Relaxed structures from a DFT study of the gas-phase oxidative addition Ir(EtCp) + SiH2Cl2 → IrH(SiHCl2)(EtCp)

They can include metastable forms and fragments. Learned potentials proposed many of the starting structures.

A free molecule (7 C, 2 Cl, 11 H, 1 Ir and 1 Si atoms, singlet), relaxed in ωB97X-D3(BJ):
22
pbc="F F F"
Ir 0.322 -1.358 -0.103
C -0.483 1.979 1.472
H -0.652 1.039 2.02
H 0.536 2.325 1.706
H -1.187 2.731 1.859
C -0.682 1.78 -0.027
H -0.508 2.737 -0.551
H -1.725 1.496 -0.235
C 0.221 0.753 -0.656
C -0.052 0.019 -1.846
H -0.972 0.068 -2.428
C 1.11 -0.777 -2.159
H 1.191 -1.472 -2.995
C 2.112 -0.533 -1.198
H 3.103 -0.983 -1.166
C 1.548 0.366 -0.21
H 2.081 0.786 0.642
Cl -3.203 -0.987 1.183
Si -1.336 -1.85 1.296
H -1.359 -2.561 2.59
Cl -1.146 -3.39 -0.24
H 1.081 -2.17 1.047

The reactants' complex (7 C, 2 Cl, 11 H, 1 Ir and 1 Si atoms, triplet), relaxed in ωB97X-D3(BJ):
22
pbc="F F F"
Ir -0.845 -0.853 -0.236
C 2.002 1.045 1.248
H 1.515 1.397 2.171
H 3.055 1.364 1.286
H 1.973 -0.056 1.251
C 1.312 1.599 0.003
H 1.356 2.702 0.01
H 1.85 1.275 -0.902
C -0.13 1.189 -0.135
C -1.1 1.053 0.916
H -0.914 1.168 1.982
C -2.358 0.718 0.315
H -3.284 0.518 0.854
C -2.205 0.706 -1.106
H -2.988 0.511 -1.837
C -0.821 0.964 -1.387
H -0.37 1.045 -2.375
Cl -1.393 -3.026 0.602
Si 0.465 -3.007 -0.529
H 0.286 -2.962 -1.998
H 1.632 -2.339 0.097
Cl 0.962 -5.012 -0.229
